Relaxed point defects in Mg5Te4Se (P3m1)

Each is one defect in a periodic cell, named by the atoms that it adds and removes. Nearby atoms may have rearranged, and its site needn't be the most stable one. Unless it was free, the lattice is the bulk crystal's, which may come from another functional.

Bi in place of one Te atom (BiMg90Se18Te71, atomic moments summing to 0.6 μB), relaxed in r2SCAN+rVV10:
180
Lattice="13.4707 0 0 6.7354 11.666 0 0 0 36.4915" pbc="T T T"
Se 13.428 2.603 0.539
Se 8.963 10.316 0.543
Se 17.927 10.336 0.524
Se 4.45 2.56 0.591
Se 8.949 2.568 0.593
Se 6.705 6.446 0.595
Se 11.197 6.459 0.582
Se 15.69 6.461 0.598
Se 13.444 10.348 0.603
Mg 13.324 2.611 3.094
Mg 11.197 6.457 3.145
Mg 8.879 10.198 3.093
Mg 17.925 10.293 3.051
Mg 4.405 2.531 3.154
Mg 8.932 2.566 3.157
Mg 6.695 6.407 3.158
Mg 15.683 6.443 3.16
Mg 13.426 10.348 3.166
Te 6.657 3.813 4.134
Te 15.634 3.839 4.125
Te 13.444 7.754 4.13
Te 17.944 7.752 4.137
Te 11.114 11.594 4.119
Te 15.729 11.627 4.127
Bi 0.029 0.043 4.242
Te 11.134 3.901 4.153
Te 8.943 7.667 4.156
Mg 6.718 3.871 6.934
Mg 11.219 3.879 6.948
Mg 15.693 3.879 6.929
Mg 13.459 7.766 6.932
Mg 17.955 7.775 6.946
Mg 11.206 11.644 6.926
Mg 15.717 11.653 6.939
Mg 8.969 7.767 6.951
Mg 0.016 0.006 7.072
Se 4.471 2.576 7.565
Se 8.968 2.579 7.572
Se 13.462 2.626 7.64
Se 6.721 6.465 7.576
Se 11.218 6.473 7.581
Se 15.71 6.474 7.567
Se 9.006 10.338 7.635
Se 13.464 10.365 7.561
Se 17.943 10.354 7.599
Mg 4.468 2.572 10.129
Mg 8.961 2.575 10.136
Mg 6.715 6.462 10.138
Mg 11.207 6.464 10.14
Mg 15.698 6.465 10.132
Mg 13.454 10.354 10.127
Mg 13.455 2.604 10.187
Mg 8.985 10.34 10.182
Mg 17.935 10.349 10.156
Te 2.245 3.883 11.135
Te 6.713 3.869 11.109
Te 11.193 3.879 11.135
Te 8.961 7.745 11.133
Te 13.453 7.762 11.109
Te 17.942 7.756 11.12
Te 11.225 11.656 11.131
Te 15.692 11.652 11.12
Te 20.192 11.652 11.112
Mg 0.002 0.002 13.908
Mg 4.497 0.003 13.92
Mg 8.982 0.002 13.913
Mg 2.252 3.893 13.922
Mg 6.737 3.889 13.903
Mg 11.224 3.893 13.922
Mg 4.493 7.778 13.913
Mg 8.982 7.775 13.921
Mg 13.474 7.779 13.904
Te 4.496 2.595 14.881
Te 8.979 2.594 14.878
Te 13.473 2.593 14.873
Te 6.736 6.478 14.878
Te 11.232 6.486 14.88
Te 15.717 6.487 14.878
Te 8.982 10.372 14.874
Te 13.476 10.367 14.879
Te 17.964 10.372 14.874
Mg 4.477 2.58 17.67
Mg 8.965 2.58 17.669
Mg 13.457 2.579 17.666
Mg 6.721 6.468 17.669
Mg 11.212 6.469 17.67
Mg 15.701 6.469 17.669
Mg 8.966 10.357 17.667
Mg 13.457 10.356 17.669
Mg 17.947 10.357 17.667
Te 6.722 3.877 18.634
Te 11.212 3.876 18.632
Te 15.702 3.877 18.632
Te 8.966 7.766 18.631
Te 13.457 7.766 18.634
Te 17.947 7.766 18.632
Te 11.212 11.654 18.632
Te 15.703 11.654 18.632
Te 20.192 11.654 18.632
Mg 0.002 0.002 21.424
Mg 4.492 0.002 21.423
Mg 8.983 0.002 21.423
Mg 2.247 3.89 21.423
Mg 6.738 3.89 21.425
Mg 11.228 3.89 21.423
Mg 4.492 7.779 21.423
Mg 8.983 7.779 21.423
Mg 13.473 7.779 21.424
Te 4.492 2.593 22.386
Te 8.983 2.593 22.386
Te 13.472 2.594 22.386
Te 6.737 6.483 22.386
Te 11.227 6.482 22.386
Te 15.718 6.482 22.386
Te 8.982 10.371 22.386
Te 13.472 10.371 22.386
Te 17.963 10.37 22.386
Mg 4.478 2.582 25.176
Mg 8.969 2.582 25.176
Mg 13.459 2.582 25.177
Mg 6.723 6.471 25.176
Mg 11.213 6.471 25.176
Mg 15.704 6.471 25.176
Mg 8.968 10.359 25.177
Mg 13.459 10.36 25.176
Mg 17.949 10.36 25.177
Te 6.724 3.88 26.135
Te 11.214 3.88 26.137
Te 15.704 3.88 26.137
Te 8.969 7.768 26.137
Te 13.46 7.768 26.135
Te 17.95 7.768 26.137
Te 11.214 11.657 26.136
Te 15.705 11.657 26.136
Te 20.195 11.657 26.136
Mg 6.73 3.884 28.925
Mg 11.222 3.885 28.928
Mg 15.71 3.884 28.928
Mg 8.976 7.774 28.928
Mg 13.466 7.774 28.925
Mg 17.956 7.773 28.927
Mg 11.22 11.661 28.928
Mg 15.711 11.661 28.927
Mg 20.202 11.663 28.928
Te 4.485 2.588 29.891
Te 8.974 2.588 29.89
Te 13.465 2.587 29.895
Te 6.73 6.475 29.89
Te 11.221 6.477 29.889
Te 15.709 6.477 29.891
Te 8.974 10.366 29.895
Te 13.465 10.364 29.893
Te 17.956 10.366 29.892
Mg 4.463 2.569 32.683
Mg 8.944 2.569 32.679
Mg 13.441 2.566 32.688
Mg 6.704 6.447 32.679
Mg 11.199 6.459 32.679
Mg 15.684 6.456 32.681
Mg 8.947 10.347 32.688
Mg 13.439 10.345 32.683
Mg 17.939 10.349 32.685
Te 11.189 3.866 33.629
Te 15.688 3.866 33.64
Te 8.947 7.747 33.627
Te 17.932 7.751 33.634
Te 11.195 11.642 33.644
Te 15.686 11.641 33.638
Te 6.705 3.861 33.656
Te 13.443 7.754 33.651
Te 20.179 11.645 33.659
Mg 11.181 3.875 36.416
Mg 15.686 3.873 36.433
Mg 4.463 7.732 36.421
Mg 8.949 7.732 36.415
Mg 13.442 7.754 36.446
Mg 11.198 11.634 36.438
Mg 15.674 11.648 36.428
Mg 6.697 3.853 36.451
Mg 20.19 11.654 36.466

Ag in place of one Mg atom (AgMg39Se8Te32, charge -1), loosely relaxed in r2SCAN+rVV10:
80
Lattice="8.9805 0 0 4.4902 7.7773 0 0 0 36.4915" pbc="T T T"
Mg 0.008 0.006 0.024
Mg 4.497 0.004 0.045
Mg 2.25 3.896 0.043
Mg 6.746 3.896 0.039
Se 4.505 2.606 0.633
Se 11.245 6.496 0.649
Se 8.992 2.597 0.654
Se 6.742 6.494 0.653
Mg 4.486 2.589 3.211
Mg 8.968 2.559 3.239
Mg 6.704 6.48 3.238
Mg 11.235 6.483 3.233
Te 11.213 3.875 4.148
Te 8.966 7.768 4.145
Te 6.724 3.876 4.172
Te 13.455 7.762 4.246
Mg 4.499 0.009 6.981
Mg 2.257 3.893 6.984
Mg 6.741 3.893 7.01
Mg 0.009 0.004 7.136
Se 4.5 2.6 7.592
Se 9.001 2.631 7.556
Se 6.779 6.482 7.558
Se 11.212 6.476 7.561
Mg 8.98 2.592 10.146
Mg 6.745 6.47 10.15
Mg 4.474 2.575 10.191
Mg 11.196 6.459 10.151
Te 13.455 7.758 10.922
Te 6.724 3.873 11.089
Te 11.21 3.876 11.123
Te 8.969 7.76 11.132
Ag 0.069 0.057 13.717
Mg 6.761 3.908 13.932
Mg 11.191 3.932 13.963
Mg 9.003 7.716 13.97
Te 4.492 2.589 14.827
Te 8.979 2.603 14.835
Te 6.731 6.483 14.833
Te 11.292 6.514 14.839
Mg 4.477 2.572 17.592
Mg 8.961 2.57 17.571
Mg 6.715 6.457 17.569
Mg 11.213 6.461 17.57
Te 6.716 3.865 18.615
Te 11.205 3.865 18.608
Te 8.96 7.751 18.606
Te 13.454 7.755 18.615
Mg 0.017 0.019 21.363
Mg 4.506 0.017 21.362
Mg 2.263 3.906 21.364
Mg 6.752 3.906 21.369
Te 4.511 2.611 22.387
Te 9.002 2.615 22.387
Te 6.755 6.502 22.387
Te 11.245 6.502 22.385
Mg 4.479 2.582 25.158
Mg 8.97 2.583 25.156
Mg 6.724 6.472 25.156
Mg 11.215 6.472 25.155
Te 6.721 3.876 26.165
Te 11.211 3.876 26.166
Te 8.966 7.765 26.166
Te 13.456 7.765 26.166
Mg 0.012 0.014 28.951
Mg 4.502 0.015 28.951
Mg 2.258 3.903 28.951
Mg 6.746 3.902 28.951
Te 4.505 2.61 29.945
Te 8.996 2.61 29.939
Te 6.751 6.498 29.94
Te 11.24 6.498 29.942
Mg 4.48 2.582 32.748
Mg 8.971 2.584 32.74
Mg 6.727 6.471 32.74
Mg 11.212 6.47 32.742
Te 6.724 3.878 33.714
Te 11.21 3.877 33.717
Te 8.966 7.763 33.718
Te 13.456 7.763 33.705

Ag in place of one Mg atom (AgMg39Se8Te32, charge +1), relaxed in r2SCAN+rVV10:
80
Lattice="8.9805 0 0 4.4902 7.7773 0 0 0 36.4915" pbc="T T T"
Mg 9.091 7.625 -0.003
Mg 9.063 0.144 0.128
Mg 6.666 3.95 0.087
Mg 2.318 3.762 0.229
Se 11.404 6.402 0.535
Se 4.568 2.432 0.64
Se 6.771 6.553 0.633
Se 8.934 2.728 0.7
Mg 11.33 6.415 3.149
Mg 4.541 2.45 3.233
Mg 6.752 6.514 3.222
Mg 8.933 2.654 3.285
Te 8.989 0.033 4.135
Te 2.302 3.822 4.097
Te 6.671 3.924 4.165
Te 9.071 7.642 4.152
Mg 0.036 0.026 6.973
Mg 2.296 3.896 6.951
Mg 6.756 3.919 6.991
Mg 9.036 7.769 6.985
Se 9.021 2.631 7.544
Se 4.532 2.592 7.555
Se 6.774 6.517 7.564
Se 11.289 6.483 7.562
Mg 4.505 2.581 10.134
Mg 8.995 2.609 10.127
Mg 6.743 6.496 10.142
Mg 11.256 6.471 10.141
Te 8.987 0.017 11.1
Te 2.263 3.878 11.1
Te 6.739 3.894 11.085
Te 9.002 7.763 11.093
Mg 4.521 0.023 13.898
Mg 8.998 0.043 13.906
Mg 2.276 3.908 13.903
Mg 6.751 3.926 13.892
Te 4.524 2.616 14.868
Te 8.998 2.64 14.861
Te 6.758 6.523 14.853
Te 11.258 6.505 14.863
Mg 6.729 6.499 17.645
Mg 4.491 2.585 17.664
Mg 8.971 2.62 17.651
Mg 11.226 6.473 17.656
Te 8.969 0.021 18.613
Te 2.243 3.88 18.646
Te 6.721 3.909 18.632
Te 8.979 7.764 18.642
Mg 4.526 0.015 21.422
Mg 8.999 0.074 21.384
Mg 2.282 3.914 21.426
Mg 6.755 3.97 21.411
Te 4.543 2.616 22.384
Te 8.991 2.659 22.416
Te 11.284 6.516 22.403
Te 6.738 6.567 22.427
Mg 4.522 2.58 25.141
Mg 8.911 2.666 25.181
Mg 11.275 6.505 25.167
Mg 6.657 6.595 25.196
Te 2.258 3.876 26.095
Te 8.997 7.754 26.133
Te 6.673 3.995 26.182
Te 8.923 0.12 26.32
Mg 2.463 3.954 28.81
Mg 6.703 4.096 28.926
Mg 9.163 7.713 28.877
Mg 9.043 0.246 29.098
Te 4.623 2.53 29.899
Te 9.035 2.985 29.98
Te 11.407 6.442 30.033
Te 6.798 6.678 29.97
Mg 10.073 5.016 32.044
Ag 7.879 2.962 32.474
Mg 4.638 2.098 32.625
Mg 6.661 6.71 32.737
Te 9.26 7.248 33.638
Te 9.281 0.834 33.745
Te 2.177 2.963 33.838
Te 5.956 4.273 33.838

Ag in place of one Mg atom (AgMg39Se8Te32, atomic moments summing to 0.6 μB), relaxed in r2SCAN+rVV10:
80
Lattice="8.9805 0 0 4.4902 7.7773 0 0 0 36.4915" pbc="T T T"
Se 4.505 2.604 0.608
Se 8.993 2.602 0.614
Se 6.747 6.492 0.614
Se 11.241 6.493 0.609
Mg 4.479 2.58 3.17
Mg 8.965 2.574 3.178
Mg 6.719 6.467 3.178
Mg 11.218 6.47 3.172
Te 11.209 3.872 4.14
Te 8.965 7.76 4.14
Te 6.718 3.871 4.151
Te 13.455 7.759 4.16
Mg 4.506 0.008 6.936
Mg 2.259 3.9 6.936
Mg 6.748 3.896 6.949
Mg 0.018 0.011 6.962
Se 4.504 2.603 7.577
Se 9.003 2.613 7.566
Se 6.762 6.494 7.567
Se 11.243 6.494 7.571
Mg 4.468 2.57 10.136
Mg 8.965 2.566 10.124
Mg 6.711 6.466 10.125
Mg 11.235 6.472 10.128
Te 6.715 3.866 11.089
Te 11.205 3.875 11.116
Te 8.971 7.749 11.114
Te 4.486 7.768 11.092
Ag 0.102 0.065 13.876
Mg 4.505 0.056 13.882
Mg 2.276 3.895 13.89
Mg 6.755 3.893 13.863
Te 4.51 2.621 14.899
Te 8.967 2.643 14.899
Te 6.767 6.443 14.899
Te 11.282 6.523 14.911
Mg 4.468 2.569 17.691
Mg 8.939 2.58 17.673
Mg 6.708 6.432 17.682
Mg 11.218 6.464 17.723
Te 11.194 3.858 18.639
Te 8.946 7.747 18.636
Te 13.461 7.763 18.65
Te 6.7 3.854 18.675
Mg 0.013 0.016 21.44
Mg 4.498 0.01 21.43
Mg 2.253 3.901 21.433
Mg 6.746 3.903 21.461
Te 4.5 2.604 22.4
Te 8.998 2.61 22.411
Te 6.75 6.502 22.41
Te 11.238 6.498 22.394
Mg 4.472 2.579 25.194
Mg 8.967 2.581 25.203
Mg 6.722 6.471 25.202
Mg 11.21 6.47 25.19
Te 6.716 3.873 26.161
Te 11.208 3.877 26.164
Te 8.965 7.763 26.165
Te 13.451 7.762 26.163
Mg 0.01 0.012 28.956
Mg 4.503 0.013 28.959
Mg 2.258 3.902 28.958
Mg 6.745 3.901 28.955
Te 4.505 2.608 29.922
Te 8.995 2.608 29.917
Te 6.749 6.496 29.917
Te 11.241 6.496 29.923
Mg 4.483 2.583 32.718
Mg 8.974 2.585 32.71
Mg 6.728 6.472 32.711
Mg 11.218 6.473 32.717
Te 6.727 3.879 33.672
Te 11.215 3.878 33.674
Te 8.969 7.765 33.674
Te 13.462 7.768 33.671
Mg 0.009 0.007 36.468
Mg 4.498 0.005 36.473
Mg 2.252 3.895 36.473
Mg 6.745 3.895 36.47

Si in place of one Se atom (Mg40Se7SiTe32, charge -2), relaxed in r2SCAN+rVV10:
80
Lattice="8.9805 0 0 4.4902 7.7773 0 0 0 36.4915" pbc="T T T"
Mg 11.203 3.873 0.005
Mg 9.011 0.106 0.317
Mg 6.84 3.857 0.258
Se 4.504 2.572 0.487
Se 6.812 6.517 0.523
Se 11.218 6.499 0.496
Se 9.065 2.65 0.608
Mg 4.443 2.526 3.059
Mg 6.785 6.488 3.097
Mg 11.154 6.455 3.069
Te 4.466 7.719 3.839
Te 6.671 3.876 3.866
Te 2.331 3.924 4.054
Te 8.977 7.765 4.141
Mg 8.99 2.59 4.67
Mg 8.933 0.031 6.829
Mg 6.727 3.827 6.826
Mg 11.164 3.848 6.913
Mg 8.941 7.746 6.952
Si 8.947 2.581 7.277
Se 4.468 2.569 7.549
Se 6.681 6.448 7.469
Se 11.206 6.469 7.54
Mg 8.924 2.546 9.774
Mg 6.634 6.409 10.002
Mg 4.447 2.571 10.069
Mg 11.203 6.431 10.062
Te 6.714 3.826 11.103
Te 11.147 3.829 11.097
Te 8.904 7.713 11.069
Te 13.419 7.772 11.103
Mg 4.478 0.007 13.809
Mg 8.983 0.024 13.825
Mg 6.737 3.907 13.825
Mg 11.234 3.91 13.818
Te 4.496 2.601 14.877
Te 8.989 2.619 14.889
Te 6.734 6.5 14.891
Te 11.224 6.511 14.875
Mg 4.47 2.577 17.628
Mg 8.962 2.584 17.636
Mg 6.715 6.471 17.64
Mg 11.203 6.473 17.626
Te 6.709 3.873 18.657
Te 11.208 3.879 18.655
Te 8.96 7.765 18.662
Te 13.444 7.764 18.657
Mg 0.015 0.022 21.43
Mg 4.514 0.031 21.435
Mg 2.267 3.917 21.428
Mg 6.751 3.914 21.431
Te 4.511 2.625 22.434
Te 9.004 2.621 22.41
Te 6.759 6.512 22.413
Te 11.247 6.508 22.433
Mg 4.49 2.595 25.241
Mg 8.993 2.599 25.209
Mg 6.747 6.486 25.215
Mg 11.226 6.481 25.24
Te 0.007 0.004 26.165
Te 6.746 3.889 26.169
Te 11.221 3.886 26.202
Te 8.978 7.776 26.201
Mg 0.043 0.035 28.995
Mg 4.507 0.014 29.042
Mg 2.261 3.904 29.045
Mg 6.789 3.904 29.001
Te 4.537 2.625 29.909
Te 11.274 6.516 29.911
Te 9.01 2.606 29.987
Te 6.752 6.49 29.951
Mg 4.544 2.629 32.77
Mg 6.7 6.456 32.824
Mg 11.298 6.507 32.772
Mg 8.978 2.572 32.881
Te 2.272 3.901 33.612
Te 8.992 7.775 33.551
Te 6.746 3.886 33.775
Te 4.505 7.77 33.801
Mg 4.516 0.007 36.395

Si in place of one Se atom (Mg40Se7SiTe32, charge +2), relaxed in r2SCAN+rVV10:
80
Lattice="8.9805 0 0 4.4902 7.7773 0 0 0 36.4915" pbc="T T T"
Mg 4.647 0.365 0.023
Mg 6.954 4.652 0.053
Mg 2.717 4.393 0.311
Se 4.94 2.992 0.506
Se 11.42 6.975 0.561
Se 6.779 7.125 0.722
Mg 4.554 2.868 3.07
Te 10.945 3.91 3.07
Mg 11.212 6.698 3.105
Mg 6.707 6.92 3.278
Te 4.544 0.304 4.112
Te 6.587 4.307 4.277
Te 8.873 0.118 4.369
Mg 8.89 2.843 4.57
Mg 4.472 0.254 6.926
Mg 8.957 0.123 7.15
Mg 6.602 4.242 7.079
Se 8.961 2.87 7.44
Se 4.465 2.815 7.628
Se 11.152 6.72 7.646
Se 6.772 6.78 7.663
Mg 11.228 4.139 7.953
Mg 8.858 2.753 10.131
Mg 4.514 2.708 10.212
Mg 6.738 6.699 10.22
Mg 11.115 6.768 10.229
Te 11.158 4.062 10.953
Te 8.934 0.184 11.071
Te 6.692 4.09 11.109
Te 4.42 0.195 11.265
Mg 8.994 0.105 13.93
Mg 11.224 3.977 13.939
Mg 6.75 3.994 13.959
Mg 4.497 0.103 14.083
Te 8.996 2.688 14.848
Te 11.263 6.559 14.85
Te 4.496 2.725 14.872
Te 6.725 6.575 14.885
Mg 8.997 2.544 17.685
Mg 4.498 2.573 17.706
Mg 6.728 6.432 17.705
Mg 11.25 6.438 17.688
Te 2.242 3.846 18.626
Te 6.756 3.833 18.632
Te 4.494 7.733 18.649
Te 8.986 7.731 18.583
Mg 2.274 3.776 21.426
Mg 6.8 3.753 21.431
Mg 9.01 7.653 21.386
Mg 4.551 7.646 21.451
Te 4.532 2.471 22.344
Te 9.039 2.457 22.421
Te 6.8 6.338 22.409
Te 11.257 6.374 22.367
Mg 4.484 2.365 25.108
Mg 11.192 6.26 25.137
Mg 9.011 2.299 25.195
Mg 6.778 6.184 25.188
Te 2.254 3.665 26.143
Te 4.501 7.453 26.13
Te 6.742 3.569 26.169
Te 8.968 7.577 26.179
Mg 6.801 3.488 28.92
Mg 2.314 3.669 28.885
Mg 4.548 7.342 28.872
Mg 9.01 7.603 28.934
Te 9.127 2.189 29.775
Te 6.857 6.101 29.831
Te 11.205 6.237 29.976
Te 4.486 2.401 30.126
Mg 9.058 1.708 32.435
Mg 6.886 5.797 32.535
Mg 11.036 6.165 32.713
Mg 4.266 2.134 32.865
Te 6.906 3.106 33.513
Te 4.574 6.93 33.538
Te 8.812 7.367 33.834
Te 10.854 3.606 34.122
Si 8.674 2.935 35.58
Mg 9.072 0.308 36.083

Si in place of one Se atom (Mg40Se7SiTe32, charge -1, atomic moments summing to 0.4 μB), relaxed in r2SCAN+rVV10:
80
Lattice="8.9805 0 0 4.4902 7.7773 0 0 0 36.4915" pbc="T T T"
Mg 0.161 0.07 0.034
Mg 4.634 0.054 0.014
Mg 6.907 3.943 0.014
Mg 2.401 3.947 0.141
Se 4.684 2.643 0.575
Se 9.127 2.649 0.646
Se 6.892 6.535 0.613
Se 11.384 6.578 0.57
Mg 4.705 2.636 3.158
Mg 6.846 6.5 3.203
Mg 11.38 6.594 3.152
Mg 9.108 2.629 3.257
Te 2.433 3.964 3.934
Te 4.606 0.043 4.098
Te 0.137 0.031 4.17
Te 6.875 3.935 4.204
Mg 2.33 3.966 6.774
Mg 4.576 0.066 6.936
Mg 0.122 0.126 7.079
Mg 6.884 3.974 7.121
Si 9.151 2.711 7.444
Se 4.574 2.669 7.525
Se 11.317 6.551 7.52
Se 6.831 6.568 7.602
Mg 8.622 2.437 9.942
Mg 11.094 6.35 10.049
Mg 4.285 2.577 10.053
Mg 6.635 6.471 10.131
Te 10.94 3.749 11.023
Te 6.503 3.866 11.137
Te 8.891 7.748 11.094
Te 13.297 7.662 11.136
Mg 11.063 3.841 13.778
Mg 6.577 3.867 13.883
Mg 13.325 7.74 13.88
Mg 8.868 7.757 13.856
Te 4.325 2.574 14.868
Te 8.833 2.567 14.872
Te 11.091 6.418 14.867
Te 6.615 6.471 14.877
Mg 4.319 2.538 17.637
Mg 8.819 2.542 17.639
Mg 6.578 6.434 17.644
Mg 11.063 6.415 17.637
Te 6.567 3.834 18.638
Te 8.826 7.722 18.647
Te 13.304 7.722 18.639
Te 11.06 3.829 18.656
Mg 6.651 3.861 21.419
Mg 11.143 3.861 21.431
Mg 8.897 7.749 21.425
Mg 13.388 7.749 21.42
Te 4.415 2.566 22.415
Te 8.902 2.566 22.412
Te 6.657 6.455 22.415
Te 11.149 6.457 22.414
Mg 4.464 2.556 25.206
Mg 8.95 2.558 25.204
Mg 6.706 6.447 25.209
Mg 11.197 6.449 25.205
Te 6.706 3.852 26.185
Te 11.198 3.853 26.177
Te 8.952 7.741 26.187
Te 13.44 7.743 26.185
Mg 4.569 0.001 28.993
Mg 2.32 3.889 28.98
Mg 6.806 3.885 28.991
Mg 4.558 7.776 28.989
Te 9.064 2.597 29.941
Te 6.814 6.485 29.932
Te 4.566 2.597 29.956
Te 11.305 6.478 29.957
Mg 6.843 6.499 32.746
Mg 4.588 2.62 32.778
Mg 9.112 2.617 32.76
Mg 11.342 6.482 32.781
Te 0.115 0.02 33.691
Te 4.596 0.012 33.68
Te 6.853 3.905 33.677
Te 2.352 3.902 33.76

Si in place of one Se atom (Mg40Se7SiTe32, charge +1, atomic moments summing to 0.3 μB), relaxed in r2SCAN+rVV10:
80
Lattice="8.9805 0 0 4.4902 7.7773 0 0 0 36.4915" pbc="T T T"
Mg 0.19 0.114 0.105
Se 4.718 2.75 0.494
Se 11.355 6.737 0.556
Se 6.926 6.633 0.68
Si 9.417 2.838 0.907
Mg 4.265 2.473 2.971
Mg 10.937 6.309 3.017
Mg 8.329 1.916 3.194
Te 10.632 3.522 3.203
Mg 6.682 6.308 3.191
Te 6.441 3.694 4.183
Te 8.828 7.722 4.156
Te 4.266 7.217 4.267
Mg 6.568 3.774 6.977
Mg 13.322 7.602 7.034
Mg 8.811 7.68 6.961
Se 8.812 2.442 7.577
Se 4.325 2.489 7.609
Se 6.611 6.353 7.589
Se 11.036 6.379 7.624
Mg 11.041 3.773 7.894
Mg 4.39 2.431 10.189
Mg 8.717 2.394 10.166
Mg 6.584 6.34 10.152
Mg 11.025 6.454 10.202
Te 11.028 3.757 10.955
Te 13.321 7.61 11.144
Te 6.567 3.774 11.163
Te 8.772 7.657 11.176
Mg 11.123 3.839 13.896
Mg 6.649 3.845 13.983
Mg 8.876 7.729 13.991
Mg 13.39 7.713 13.965
Te 4.384 2.565 14.848
Te 11.137 6.419 14.846
Te 8.909 2.542 14.854
Te 6.648 6.431 14.913
Mg 4.428 2.568 17.677
Mg 8.944 2.564 17.684
Mg 6.682 6.445 17.73
Mg 11.175 6.443 17.677
Te 6.685 3.837 18.618
Te 11.176 3.862 18.633
Te 8.938 7.753 18.615
Te 13.409 7.75 18.623
Mg 0.041 0.047 21.431
Mg 4.546 0.05 21.422
Mg 2.3 3.938 21.437
Mg 6.779 3.923 21.425
Te 6.792 6.529 22.35
Te 4.543 2.639 22.394
Te 9.037 2.645 22.37
Te 11.277 6.533 22.39
Mg 6.841 6.539 25.142
Mg 4.585 2.646 25.189
Mg 9.087 2.661 25.16
Mg 11.318 6.542 25.183
Te 0.108 0.061 26.106
Te 6.838 3.951 26.121
Te 4.58 0.051 26.157
Te 2.343 3.952 26.157
Mg 0.205 0.135 28.876
Mg 4.671 0.123 28.936
Mg 2.446 4.034 28.935
Mg 6.942 4.023 28.897
Te 4.706 2.731 29.874
Te 9.184 2.721 29.892
Te 6.913 6.608 29.916
Te 11.442 6.643 29.889
Mg 4.737 2.744 32.637
Mg 9.238 2.752 32.651
Mg 6.881 6.627 32.687
Mg 11.475 6.704 32.657
Te 4.666 0.139 33.569
Te 2.499 4.088 33.556
Te 6.989 4.017 33.681
Te 0.212 0.216 33.801
Mg 4.636 0.178 36.309
Mg 2.525 4.197 36.298
Mg 6.898 4.138 36.419

Si in place of one Se atom (Mg40Se7SiTe32), relaxed in r2SCAN+rVV10:
80
Lattice="8.9805 0 0 4.4902 7.7773 0 0 0 36.4915" pbc="T T T"
Mg 8.77 7.65 0.043
Mg 6.466 3.739 0.131
Mg 13.207 7.617 0.132
Se 6.535 6.367 0.591
Se 8.755 2.463 0.696
Se 4.172 2.46 0.782
Se 10.956 6.267 0.788
Mg 6.508 6.348 3.123
Mg 8.597 2.369 3.251
Mg 4.066 2.391 3.367
Mg 10.859 6.198 3.375
Te 6.346 3.769 4.026
Te 13.181 7.5 4.037
Te 8.693 7.596 4.287
Te 10.715 3.582 4.753
Mg 0.219 0.141 6.793
Mg 6.945 4.046 6.778
Si 9.273 2.792 6.983
Mg 4.592 0.072 7.065
Se 6.847 6.567 7.55
Se 4.783 2.675 7.601
Mg 2.579 4.101 7.613
Se 11.431 6.721 7.602
Mg 9.479 2.859 9.724
Mg 4.879 2.674 10.142
Mg 6.884 6.551 10.092
Mg 11.507 6.775 10.142
Te 0.285 0.333 11.002
Te 7.172 3.94 10.992
Te 2.643 4.115 11.006
Te 4.666 0.086 11.089
Mg 0.226 0.179 13.802
Mg 2.475 4.028 13.829
Mg 7 3.99 13.793
Mg 4.681 0.112 13.871
Te 4.725 2.726 14.789
Te 6.919 6.583 14.799
Te 11.459 6.628 14.792
Te 9.229 2.739 14.851
Mg 4.591 2.65 17.596
Mg 9.086 2.649 17.644
Mg 6.824 6.526 17.602
Mg 11.328 6.539 17.598
Te 0.092 0.046 18.601
Te 4.577 0.048 18.577
Te 2.348 3.946 18.602
Te 6.825 3.935 18.601
Mg 0.043 0.037 21.404
Mg 4.535 0.037 21.388
Mg 2.298 3.931 21.408
Mg 6.776 3.923 21.403
Te 4.537 2.625 22.393
Te 9.028 2.634 22.38
Te 6.782 6.52 22.377
Te 11.268 6.525 22.392
Mg 4.469 2.579 25.199
Mg 8.959 2.582 25.183
Mg 6.714 6.47 25.179
Mg 11.203 6.469 25.198
Te 6.71 3.877 26.173
Te 11.194 3.87 26.178
Te 8.947 7.757 26.179
Te 13.448 7.763 26.171
Mg 11.152 3.849 28.985
Mg 6.676 3.864 28.979
Mg 8.903 7.735 28.984
Mg 13.42 7.742 28.978
Te 4.429 2.559 29.944
Te 11.165 6.451 29.941
Te 8.907 2.553 29.977
Te 6.667 6.443 30.006
Mg 4.327 2.478 32.741
Mg 11.057 6.382 32.738
Mg 8.775 2.463 32.782
Mg 6.544 6.359 32.825
Te 11.039 3.771 33.681
Te 8.811 7.665 33.731
Te 6.536 3.752 33.799
Te 13.265 7.655 33.799
Mg 10.963 3.734 36.461
